Relaxed structures from a DFT study of these cases:
- an O vacancy with added 2 H near the interface of amorphous HfO2 on amorphous InGaZnO4
- an O vacancy near the interface of amorphous HfO2 on amorphous InGaZnO4

They can include metastable forms and reference structures, such as a clean host or a free molecule. Learned potentials proposed many of the starting structures, and made any amorphous part.

A periodic cell (Ga20Hf40In20O160Zn20), relaxed in r2SCAN:
260
Lattice="11 0 0 0 11 0 0 0 26.3517" pbc="T T T"
O 7.911 1.039 0.059
O 6.056 8.385 0.125
In 1.722 9.309 0.241
O 4.393 5.673 0.443
O 5.203 0.088 0.476
Ga 0.843 4.333 0.715
O 3.424 8.24 0.688
O 10.335 5.571 0.846
In 9.575 2.107 0.927
Zn 5.237 2.027 1.026
O 0.186 7.932 1.187
O 7.64 9.768 1.544
Zn 6.951 7.478 1.622
O 7.149 5.403 1.755
In 4.841 9.568 1.813
In 1.889 1.024 1.923
In 9.697 9.535 1.912
O 0.772 10.255 1.889
O 0.734 2.815 1.977
O 1.801 5.363 1.994
Zn 7.279 0.6 2.059
O 3.649 2.156 2.209
Ga 8.992 5.492 2.18
In 3.647 6.547 2.19
O 6.64 2.419 2.365
O 8.723 7.413 2.405
O 9.217 3.652 2.637
Ga 0.665 6.779 2.563
O 9.282 0.821 2.675
O 5.31 7.757 2.812
O 3.231 10.457 2.84
Zn 2.919 3.773 2.899
Zn 6.175 4.177 3.017
O 2.044 7.77 3.236
O 5.841 10.894 3.385
O 4.46 4.853 3.499
Ga 1.686 9.603 3.602
Zn 4.239 0.981 3.74
O 10.419 5.914 3.661
In 0.065 3.825 3.782
Zn 8.175 2.446 3.887
O 10.334 9.25 3.965
O 1.263 0.603 4.121
In 10.232 0.34 4.628
O 1.937 3.98 4.574
In 9.074 7.574 4.578
In 5.741 7.348 4.799
Ga 6.851 10.452 4.822
O 7.407 6.077 4.891
O 7.309 8.733 4.945
O 6.761 3.301 4.997
O 8.201 0.697 5.25
O 10.173 2.617 5.191
O 3.805 6.639 5.218
O 3.761 1.86 5.418
O 2.217 9.446 5.423
In 3.591 4.58 5.647
In 2.074 0.599 6.123
Zn 5.507 2.115 6.094
Ga 7.115 4.728 6.107
Ga 3 7.967 6.161
O 5.936 0.09 6.292
O 9.89 7.504 6.51
O 0.027 10.716 6.519
O 4.809 8.436 6.709
Ga 10.678 3.059 6.92
Zn 0.351 8.789 6.852
O 5.468 4.995 6.961
Ga 7.853 0.939 7.123
O 0.082 4.774 7.425
O 8.378 4.826 7.44
O 1.788 7.451 7.4
Ga 4.902 10.123 7.475
O 1.06 1.931 7.56
Ga 9.749 6.076 7.617
O 6.604 2.213 7.684
O 3.023 4.332 7.675
Zn 5.528 6.93 7.741
O 9.3 2.128 7.794
O 3.169 10.682 7.752
O 8.575 10.553 8.075
Zn 1.688 5.689 8.229
In 10.524 0.42 8.505
O 7.182 7.248 8.655
Zn 2.221 2.802 8.836
Ga 4.639 4.434 8.837
O 0.61 9.512 8.851
In 7.934 3.386 8.977
O 5.843 10.384 8.99
O 4.486 6.298 9.235
In 7.602 9.161 9.248
Ga 2.404 9.955 9.322
Zn 5.571 1.306 9.445
O 4.146 2.676 9.393
O 10.251 6.674 9.36
O 6.284 4.463 9.948
O 3.719 8.839 9.983
O 2.123 5.634 10.148
Ga 10.909 8.333 10.115
O 7.211 1.902 10.315
O 2.111 0.328 10.425
O 10.11 0.917 10.466
O 9.103 3.921 10.629
In 6.339 6.574 10.559
Ga 3.171 7.105 10.557
O 9.275 9.029 10.623
O 1.477 2.846 10.652
Ga 9.657 5.665 10.816
O 1.421 8.062 11.13
O 6.512 8.744 11.073
Ga 4.934 9.777 11.17
O 4.99 0.616 11.261
In 8.336 0.587 11.409
In 3.306 1.831 11.405
Ga 1.706 4.432 11.535
Zn 0.624 0.447 11.624
O 8.193 6.405 11.629
Zn 6.755 3.288 11.704
O 4.561 6.712 11.846
O 0.004 5.168 11.956
O 3.463 3.913 12.086
In 9.863 3.187 12.493
In 8.624 8.416 12.574
O 0.112 9.862 12.652
O 7.921 2.126 12.921
Ga 4.449 5.197 12.853
O 4.311 9.379 12.875
Ga 1.036 8.293 13.005
O 6.176 4.486 13.123
O 7.992 10.457 13.066
O 10.784 1.501 13.194
O 2.634 1.02 13.267
O 10.398 7.395 13.386
O 2.036 6.669 13.459
O 1.175 3.834 13.584
Zn 7.768 5.744 13.694
Zn 5.612 8.322 13.699
O 7.281 7.587 13.875
O 9.396 4.563 14.01
Zn 10.202 10.704 14.035
Hf 0.279 5.662 14.133
Zn 3.283 10.353 14.135
Hf 1.442 2.069 14.469
Hf 7.368 0.947 14.643
O 4.287 5.525 14.69
O 1.88 8.846 14.731
O 5.622 2.233 15.094
Hf 3.045 7.147 15.274
Hf 5.658 4.217 15.398
O 8.887 10.852 15.441
O 0.603 0.279 15.536
O 4.769 8.218 15.483
O 8.407 2.333 15.736
O 7.351 5.137 15.656
O 6.024 10.806 15.743
O 1.698 5.647 15.838
O 2.869 2.598 15.865
O 0.073 2.767 15.942
O 10.239 5.965 15.922
O 3.238 10.768 16.046
Hf 9.196 4.243 16.185
Hf 4.503 1.215 16.545
Hf 9.948 1.145 16.589
Hf 1.317 9.711 16.693
O 7.559 7.803 16.917
Hf 6.001 9.067 16.959
O 10.816 8.231 17.114
O 2.425 7.835 17.152
O 5.384 4.31 17.343
Hf 0.619 6.386 17.434
Hf 1.749 3.303 17.495
O 10.887 4.302 17.691
O 10.336 10.559 17.824
O 5.875 1.498 18.036
O 8.316 4.579 17.972
O 5.171 7.477 18.046
Hf 6.782 6.079 18.137
Hf 9.021 8.668 18.124
O 9.286 1.912 18.343
O 3.461 2.25 18.287
O 7.557 10.068 18.31
O 2.153 10.236 18.383
O 4.919 10.03 18.506
O 2.121 5.103 18.564
O 0.99 1.913 18.668
Hf 3.537 8.495 19.018
Hf 5.226 3.223 19.158
Hf 9.81 3.708 19.306
O 10.601 6.149 19.326
O 8.139 7.14 19.253
Hf 6.29 0.237 19.685
Hf 9.826 0.368 19.68
Hf 2.577 0.805 19.698
O 5.845 5.275 19.718
O 1.679 7.745 19.71
O 9.996 9.029 19.938
O 6.842 2.501 20.194
O 4.569 1.255 20.387
Hf 1.386 5.738 20.363
O 8.653 4.728 20.557
O 2.997 9.902 20.634
O 8.134 0.037 20.722
O 0.592 0.153 20.671
O 0.408 4.02 20.728
O 4.266 7.597 20.689
O 9.735 2.137 20.794
O 4.164 3.818 20.794
Hf 9.266 6.628 20.937
Hf 0.821 9.085 21.051
O 2.286 1.999 21.384
O 5.995 9.929 21.456
Hf 4.681 5.712 21.574
Hf 7.515 3.547 21.765
O 0.161 7.021 21.762
Hf 0.406 2.251 21.904
O 7.939 7.817 21.873
O 2.548 5.904 21.985
Hf 4.132 2.32 22.32
O 6.513 5.215 22.297
Hf 4.197 9.209 22.266
Hf 7.907 9.768 22.353
O 2.095 8.66 22.627
O 10.091 9.556 22.558
O 4.027 0.216 22.855
O 6.162 2.412 22.903
O 8.95 5.619 22.878
O 5.094 7.383 23.115
O 4.158 4.274 23.21
O 8.721 2.888 23.265
Hf 1.541 6.926 23.448
O 0.618 0.81 23.473
O 0.417 3.401 23.549
Hf 7.252 6.729 23.582
O 8.521 0.123 23.977
O 7.26 8.778 24.102
O 3.265 2.123 24.315
Hf 9.677 4.416 24.372
Hf 10.393 10.409 24.368
O 3.974 9.26 24.535
O 6.13 0.303 24.585
Hf 7.325 1.989 24.588
O 0.101 6.007 24.61
O 2.958 6.31 24.714
Hf 4.135 0.237 24.88
O 5.905 5.833 24.905
O 0.617 8.618 24.905
Hf 1.202 2.044 25.024
Hf 3.982 4.316 25.169
O 8.495 6.393 25.264
Hf 4.58 7.399 25.317
O 8.195 3.636 25.602
O 5.553 3.054 25.752
Hf 7.276 10.008 25.791
O 10.816 0.765 25.944
O 10.717 3.304 25.934
Hf 10.169 7.274 25.872
O 9.304 9.248 25.911
O 2.237 3.687 26.02
O 2.395 0.374 26.135
Zn 6.771 4.782 26.307
